Relaxed surfaces of CoCN2 (P63/mmc)

Miller indices refer to the conventional cell with roughly a = 3.1 Å, c = 9.6 Å. A slab's termination, or an adsorbate's site, needn't be the most stable one. Unless it was free, the lattice is the bulk crystal's, which may come from another functional.

A (10-11) slab (20 C, 20 Co and 40 N atoms), relaxed in r2SCAN:
80
Lattice="3.1709 0 0 0 19.4795 0 0 0 27.1935" pbc="T T F"
Co 0 0.004 7.602
N 1.585 1.129 7.651
N 1.585 5.784 7.786
N 0 15.372 7.796
C 0 16.567 8.017
C 1.585 2.219 8.22
C 1.585 6.916 8.271
Co 0 4.664 8.408
N 0 17.755 8.356
Co 1.585 14.204 8.462
N 0 10.53 8.584
C 0 11.711 8.698
N 1.585 3.3 8.789
N 1.585 8.015 8.794
N 0 12.964 8.84
Co 1.585 18.631 9.514
Co 0 8.939 9.634
N 0 5.06 10.454
N 1.585 14.787 10.466
N 0 0.082 10.623
C 1.585 15.983 10.726
C 0 6.218 10.875
Co 0 13.421 10.949
C 0 1.235 11.047
Co 1.585 3.735 10.961
N 1.585 9.708 11.013
N 1.585 17.178 10.999
N 0 7.367 11.282
C 1.585 10.905 11.258
N 0 2.386 11.476
N 1.585 12.114 11.493
Co 0 17.993 12.158
Co 1.585 8.175 12.433
N 1.585 4.241 13.041
N 0 13.986 13.032
C 0 15.185 13.296
N 1.585 18.798 13.325
C 1.585 5.396 13.458
Co 0 2.934 13.597
N 0 8.966 13.635
Co 1.585 12.674 13.597
N 0 16.382 13.559
C 1.585 0.473 13.736
N 1.585 6.55 13.869
C 0 10.163 13.898
N 1.585 1.628 14.152
N 0 11.362 14.162
Co 1.585 17.173 14.76
Co 0 7.355 15.035
N 0 3.482 15.717
N 1.585 13.234 15.701
C 1.585 14.443 15.935
N 0 17.981 15.912
C 0 4.633 16.147
Co 1.585 2.134 16.233
N 1.585 8.17 16.194
Co 0 11.927 16.244
N 1.585 15.64 16.181
C 0 19.13 16.318
C 1.585 9.365 16.468
N 0 5.786 16.571
N 0 0.809 16.739
N 1.585 10.561 16.728
Co 0 16.409 17.56
Co 1.585 6.717 17.68
N 1.585 2.568 18.405
N 0 12.384 18.353
N 1.585 17.332 18.399
C 0 13.637 18.496
N 0 14.818 18.61
Co 1.585 11.144 18.731
Co 0 1.205 18.785
N 0 7.593 18.838
C 1.585 18.431 18.922
C 1.585 3.649 18.974
C 0 8.781 19.177
N 1.585 0.084 19.408
N 0 9.975 19.397
N 1.585 4.739 19.542
Co 0 5.865 19.592
